Relaxed crystal structures

W2AlB2 (Pmmn), relaxed in r2SCAN:
{"group": "Pmmn", "origin": 2, "cell": {"a": 3.173, "b": 3.119, "c": 11.162}, "sites": [["W", "2a", 0.25, 0.25, 0.0778], ["W", "2b", 0.25, 0.75, 0.2997], ["B", "2a", 0.25, 0.25, 0.8563], ["B", "2b", 0.25, 0.75, 0.7679], ["Al", "2b", 0.25, 0.75, 0.5625]]}

W2SiB2 (Pmmn), relaxed in r2SCAN:
{"group": "Pmmn", "origin": 2, "cell": {"a": 3.182, "b": 3.091, "c": 10.874}, "sites": [["W", "2a", 0.25, 0.25, 0.0851], ["W", "2b", 0.25, 0.75, 0.3194], ["B", "2a", 0.25, 0.25, 0.8579], ["B", "2b", 0.25, 0.75, 0.7637], ["Si", "2b", 0.25, 0.75, 0.5577]]}

W3Si (P4/nmm), relaxed in r2SCAN:
{"group": "P4/nmm", "origin": 2, "cell": {"a": 3.179, "c": 11.826}, "sites": [["W", "2c", 0.25, 0.25, 0.0657], ["W", "2c", 0.25, 0.25, 0.8018], ["W", "2c", 0.25, 0.25, 0.3343], ["Si", "2c", 0.25, 0.25, 0.5586]]}

W2ReGa (P4/nmm), relaxed in r2SCAN:
{"group": "P4/nmm", "origin": 2, "cell": {"a": 3.168, "c": 12.055}, "sites": [["W", "2c", 0.25, 0.25, 0.0637], ["W", "2c", 0.25, 0.25, 0.8026], ["Re", "2c", 0.25, 0.25, 0.322], ["Ga", "2c", 0.25, 0.25, 0.5593]]}

TaW2Ge (P4/nmm), relaxed in PBEsol:
{"group": "P4/nmm", "origin": 2, "cell": {"a": 3.23, "c": 12.212}, "sites": [["W", "2c", 0.25, 0.25, 0.0643], ["W", "2c", 0.25, 0.25, 0.8114], ["Ta", "2c", 0.25, 0.25, 0.3193], ["Ge", "2c", 0.25, 0.25, 0.5653]]}

W5Mo2Ge2 (I4/mmm), relaxed in r2SCAN:
{"group": "I4/mmm", "cell": {"a": 3.201, "c": 27.249}, "sites": [["W", "2a", 0, 0, 0], ["W", "4e", 0, 0, 0.4424], ["W", "4e", 0, 0, 0.1145], ["Mo", "4e", 0, 0, 0.3268], ["Ge", "4e", 0, 0, 0.2212]]}

W4GaB4 (Immm), relaxed in PBEsol:
{"group": "Immm", "cell": {"a": 3.158, "b": 3.088, "c": 19.73}, "sites": [["Ga", "2a", 0, 0, 0], ["W", "4i", 0, 0, 0.4174], ["W", "4j", 0.5, 0, 0.206], ["B", "4i", 0, 0, 0.1178], ["B", "4j", 0.5, 0, 0.3317]]}

WPt2 (Immm), relaxed in PBEsol:
{"group": "Immm", "cell": {"a": 2.761, "b": 8.263, "c": 3.936}, "sites": [["W", "2a", 0, 0, 0], ["Pt", "4g", 0, 0.3367, 0]]}

W3MoGe (P4/nmm), relaxed in r2SCAN:
{"group": "P4/nmm", "origin": 2, "cell": {"a": 3.199, "c": 15.197}, "sites": [["W", "2c", 0.25, 0.25, 0.0524], ["W", "2c", 0.25, 0.25, 0.8455], ["W", "2c", 0.25, 0.25, 0.2574], ["Mo", "2c", 0.25, 0.25, 0.6383], ["Ge", "2c", 0.25, 0.25, 0.4481]]}

TaWAu (P4/nmm), relaxed in PBEsol:
{"group": "P4/nmm", "origin": 2, "cell": {"a": 3.29, "c": 9.21}, "sites": [["W", "2c", 0.25, 0.25, 0.0821], ["Ta", "2c", 0.25, 0.25, 0.7487], ["Au", "2c", 0.25, 0.25, 0.4151]]}

Ta2W3Au2 (I4/mmm), relaxed in PBEsol:
{"group": "I4/mmm", "cell": {"a": 3.261, "c": 21.674}, "sites": [["W", "2a", 0, 0, 0], ["W", "4e", 0, 0, 0.4286], ["Ta", "4e", 0, 0, 0.1419], ["Au", "4e", 0, 0, 0.2867]]}

TaWAu (P4/mmm), relaxed in r2SCAN:
{"group": "P4/mmm", "cell": {"a": 3.293, "c": 18.638}, "sites": [["W", "1a", 0, 0, 0], ["W", "1b", 0, 0, 0.5], ["W", "2h", 0.5, 0.5, 0.4167], ["Ta", "2h", 0.5, 0.5, 0.0819], ["Ta", "2g", 0, 0, 0.3349], ["Au", "2g", 0, 0, 0.1653], ["Au", "2h", 0.5, 0.5, 0.2519]]}

TaW2Au (P4/nmm), relaxed in r2SCAN:
{"group": "P4/nmm", "origin": 2, "cell": {"a": 3.251, "c": 12.572}, "sites": [["W", "2c", 0.25, 0.25, 0.0636], ["W", "2c", 0.25, 0.25, 0.8152], ["Ta", "2c", 0.25, 0.25, 0.3105], ["Au", "2c", 0.25, 0.25, 0.565]]}

Ta5W5Au4 (Cmmm), relaxed in r2SCAN:
{"group": "Cmmm", "cell": {"a": 4.649, "b": 21.85, "c": 4.649}, "sites": [["W", "2a", 0, 0, 0], ["Ta", "2c", 0.5, 0, 0.5], ["W", "4i", 0, 0.4275, 0], ["W", "4j", 0, 0.0725, 0.5], ["Ta", "4i", 0, 0.1417, 0], ["Ta", "4j", 0, 0.3587, 0.5], ["Au", "4i", 0, 0.2871, 0], ["Au", "4j", 0, 0.2129, 0.5]]}

Ta8W7Au6 (Fmmm), relaxed in r2SCAN:
{"group": "Fmmm", "cell": {"a": 13.964, "b": 4.655, "c": 21.87}, "sites": [["W", "4a", 0, 0, 0], ["Ta", "8g", 0.3334, 0, 0], ["W", "8i", 0, 0, 0.4276], ["W", "16n", 0.1654, 0, 0.073], ["Ta", "8i", 0, 0, 0.1415], ["Ta", "16n", 0.3338, 0, 0.1413], ["Au", "8i", 0, 0, 0.2871], ["Au", "16n", 0.1669, 0, 0.2128]]}

Ta8W7Au6 (I4/mmm), relaxed in r2SCAN:
{"group": "I4/mmm", "cell": {"a": 3.285, "c": 65.734}, "sites": [["W", "2a", 0, 0, 0], ["W", "4e", 0, 0, 0.4767], ["Ta", "4e", 0, 0, 0.0479], ["W", "4e", 0, 0, 0.4278], ["Ta", "4e", 0, 0, 0.0953], ["Au", "4e", 0, 0, 0.381], ["Au", "4e", 0, 0, 0.1437], ["Ta", "4e", 0, 0, 0.3325], ["W", "4e", 0, 0, 0.1907], ["Ta", "4e", 0, 0, 0.2861], ["Au", "4e", 0, 0, 0.2377]]}

Ta8W7Au6 (C2/m), relaxed in r2SCAN:
{"group": "C2/m", "cell": {"a": 4.538, "b": 9.836, "c": 16.029, "beta": 94.3}, "sites": [["W", "2a", 0, 0, 0], ["Ta", "4g", 0, 0.3366, 0], ["W", "4i", 0.5375, 0, 0.1411], ["W", "8j", 0.5372, 0.3343, 0.1397], ["Ta", "4i", 0.0744, 0, 0.2805], ["Ta", "8j", 0.0741, 0.3334, 0.2798], ["Au", "4i", 0.662, 0, 0.4229], ["Au", "8j", 0.6622, 0.3331, 0.4231]]}
